Relaxed surfaces of WS4B2 (P-6m2)

Miller indices refer to the conventional cell with roughly a = 3.1 Å, c = 14.2 Å. A slab's termination, or an adsorbate's site, needn't be the most stable one. Unless it was free, the lattice is the bulk crystal's, which may come from another functional.

A (0001) slab (2 B, 4 S and 1 W atoms), relaxed in r2SCAN+rVV10 with the first 3 atoms held:
7
Lattice="3.096 0 0 -1.548 2.6812 0 0 0 25.1276" pbc="T T F"
B 0 0 9.932
S 0 1.787 10.768
S 0 1.787 14.58
S 0 1.787 7.37
B 0 0 8.206
W 0 0 16.169
S 0 1.787 17.758

A (11-24) slab (32 B, 64 S and 16 W atoms), relaxed in r2SCAN+rVV10:
112
Lattice="5.3625 0 0 0 29.8788 0 0 0 26.5106" pbc="T T F"
S 5.1 16.374 6.713
S 2.488 14.096 7.51
S 2.964 1.016 7.598
S 4.243 6.072 7.691
S 0.769 21.081 7.702
W 0.919 15.543 8.276
B 2.817 6.783 8.507
B 4.708 21.789 8.525
W 1.067 0.45 8.663
S 5.201 28.389 8.908
S 1.546 5.523 9.042
S 5.186 13.455 8.956
S 2.495 16.998 8.987
S 3.437 20.525 9.041
B 2.817 8.317 9.202
S 4.242 9.4 9.199
B 4.711 23.313 9.239
S 0.776 24.394 9.241
B 5.149 6.356 9.383
B 1.677 21.348 9.395
W 3.381 14.8 9.709
W 3.211 29.763 9.758
B 5.149 7.94 10.102
B 1.677 22.923 10.132
S 5.197 1.365 10.384
S 2.528 12.679 10.399
S 5.183 16.204 10.358
S 2.518 27.621 10.383
S 4.283 4.944 10.492
S 1.546 8.744 10.502
S 0.808 19.922 10.486
S 3.438 23.723 10.545
B 2.497 5.698 10.822
B 4.385 20.671 10.824
W 0.747 14.086 11.115
W 0.729 29.027 11.181
B 2.497 7.288 11.543
B 4.384 22.251 11.568
S 5.218 11.963 11.818
S 2.529 15.492 11.832
S 3.482 19.27 11.835
S 2.514 0.619 11.859
S 1.598 4.312 11.851
S 4.285 8.028 11.896
S 0.81 22.988 11.93
S 5.209 26.913 11.854
B 5.172 5.07 12.215
B 1.696 20.024 12.209
W 3.415 13.367 12.525
W 3.415 28.329 12.552
B 5.173 6.641 12.929
B 1.696 21.586 12.945
S 4.277 3.673 13.247
S 2.528 11.24 13.224
S 5.216 14.77 13.246
S 0.8 18.612 13.22
S 1.595 7.416 13.264
S 3.481 22.357 13.291
S 2.535 26.198 13.265
S 5.209 29.728 13.286
B 2.491 4.449 13.582
B 4.377 19.383 13.565
W 0.734 12.64 13.958
W 0.734 27.602 13.985
B 2.491 6.02 14.295
B 4.377 20.944 14.301
S 1.604 3.061 14.614
S 3.492 17.98 14.581
S 4.279 6.777 14.66
S 5.196 10.471 14.651
S 2.528 14.055 14.656
S 0.8 21.698 14.676
S 5.211 25.476 14.679
S 2.537 29.006 14.693
B 1.703 18.717 14.942
B 5.179 3.802 14.967
W 3.41 11.941 15.33
W 3.428 26.882 15.395
B 5.179 5.391 15.689
B 1.703 20.297 15.687
S 4.227 2.346 16.008
S 1.602 6.145 16.018
S 0.757 17.246 15.966
S 3.489 21.046 16.025
S 2.516 9.724 16.127
S 5.2 13.348 16.127
S 5.209 28.29 16.111
S 2.502 24.764 16.153
B 2.468 3.15 16.409
B 4.358 18.045 16.378
W 0.529 11.205 16.752
W 0.7 26.168 16.802
B 2.468 4.733 17.128
B 4.358 19.621 17.116
S 1.561 1.689 17.312
B 0.135 2.773 17.309
S 3.457 16.574 17.269
B 2.029 17.655 17.272
S 4.227 5.567 17.468
S 0.756 20.443 17.47
S 5.176 23.97 17.524
S 2.519 12.579 17.603
S 2.505 27.513 17.555
W 3.748 10.64 17.847
B 0.136 4.307 18.003
B 2.027 19.179 17.985
W 3.601 25.425 18.235
S 1.562 5.018 18.819
S 3.45 19.887 18.809
S 0.283 10.073 18.912
S 5.17 26.872 19.001
S 2.419 24.595 19.798

A (10-13) slab (20 B, 40 S and 10 W atoms), relaxed in r2SCAN+rVV10 with the first 24 atoms held:
70
Lattice="6.1921 0 0 1.548 16.3193 0 0 0 26.4046" pbc="T T F"
S 3.096 9.21 11.582
S 6.192 9.21 11.582
W 1.548 11.033 11.587
W 4.644 11.033 11.587
S 1.548 4.572 12.036
S 4.644 4.572 12.036
B 1.548 1.462 12.328
B 4.644 1.462 12.328
S 3.096 0.294 12.694
S 6.192 0.294 12.694
S 3.096 11.975 13.148
S 6.192 11.975 13.148
B 1.548 2.963 13.179
B 4.644 2.963 13.179
S 1.548 7.888 13.915
S 4.644 7.888 13.915
W 3.096 9.711 13.92
W 6.192 9.711 13.92
S 3.096 3.25 14.369
S 6.192 3.25 14.369
B 3.096 0.14 14.661
B 6.192 0.14 14.661
S 3.096 15.291 15.027
S 6.192 15.291 15.027
S 1.548 5.495 6.833
S 3.177 13.48 7.367
S 6.123 13.479 7.367
B 1.548 3.968 7.849
S 3.1 2.849 8.026
S 6.188 2.849 8.027
B 4.643 3.912 8.025
B 1.548 5.445 8.664
B 4.644 5.324 8.805
S 4.645 10.523 9.139
S 1.549 10.646 9.136
W 3.207 12.388 9.219
W 6.084 12.388 9.219
S 3.1 5.887 9.706
S 6.188 5.886 9.707
B 3.1 2.725 10.034
B 6.188 2.724 10.034
S 1.548 1.57 10.38
S 4.644 1.571 10.389
S 1.549 13.34 10.676
S 4.645 13.397 10.784
B 3.1 4.249 10.875
B 6.188 4.247 10.875
B 6.192 1.644 15.488
B 3.096 1.674 15.488
S 1.548 10.585 15.532
S 4.644 10.603 15.528
S 3.129 6.425 16.264
S 6.161 6.425 16.264
W 1.549 8.282 16.281
W 4.644 8.32 16.298
S 1.516 2.001 16.673
S 4.676 2 16.674
B 3.233 15.217 16.97
B 6.054 15.217 16.971
S 4.644 14.006 17.41
B 1.99 0.416 17.623
B 4.201 0.415 17.625
S 3.067 9.196 17.938
S 6.222 9.196 17.938
S 1.547 14.891 17.896
W 3.098 6.961 18.498
W 6.192 6.962 18.498
S 3.094 0.887 19.009
S 1.549 5.411 19.233
S 4.645 7.007 20.214

A (10-12) slab (20 B, 40 S and 10 W atoms), relaxed in r2SCAN+rVV10 with the first 28 atoms held:
70
Lattice="6.1921 0 0 0 15.1781 0 0 0 27.3206" pbc="T T F"
S 0 3.789 11.225
S 3.096 3.789 11.225
B 1.548 6.501 11.294
B 4.644 6.501 11.294
S 1.548 11.481 11.264
S 4.644 11.481 11.264
S 0 6.968 12.426
S 3.096 6.968 12.426
S 1.548 14.454 12.387
S 4.644 14.454 12.387
B 0 3.94 13.193
B 3.096 3.94 13.193
W 1.548 12.336 13.498
W 4.644 12.336 13.498
S 1.548 2.842 13.733
S 4.644 2.842 13.733
B 0 5.554 13.802
B 3.096 5.554 13.802
S 0 10.534 13.772
S 3.096 10.534 13.772
S 1.548 6.021 14.934
S 4.644 6.021 14.934
S 0 13.507 14.895
S 3.096 13.507 14.895
B 1.548 2.993 15.701
B 4.644 2.993 15.701
W 0 11.389 16.006
W 3.096 11.389 16.006
S 0 14.929 6.659
S 3.096 7.129 7.121
B 3.096 5.77 8.356
W 1.379 14.244 8.435
W 4.813 14.244 8.435
B 0 5.737 8.542
S 3.096 12.564 8.57
S 1.545 4.684 8.698
S 4.648 4.684 8.699
S 0 12.369 8.729
B 3.096 7.345 8.943
B 0 7.245 9.106
S 3.096 0.239 9.643
S 0 0.279 9.895
S 1.545 7.941 9.912
S 4.647 7.941 9.912
B 1.545 4.87 10.701
B 4.647 4.869 10.701
W 3.096 13.302 10.937
W 0 13.292 10.962
S 3.108 1.907 16.207
S 6.182 1.905 16.203
B 1.547 4.632 16.284
B 4.643 4.604 16.287
S 1.557 9.579 16.354
S 4.634 9.581 16.355
S 3.126 5.129 17.409
S 6.159 5.119 17.407
S 1.558 12.523 17.457
S 4.635 12.525 17.46
B 0.137 2.085 18.142
B 2.967 2.094 18.145
B 0.439 3.683 18.572
B 2.649 3.69 18.572
W 1.512 10.425 18.58
W 4.684 10.421 18.583
S 1.553 0.951 18.736
S 6.191 8.641 18.875
S 4.65 1.887 19.106
S 1.542 4.35 19.876
S 0.003 11.571 19.972
S 3.097 9.814 20.129
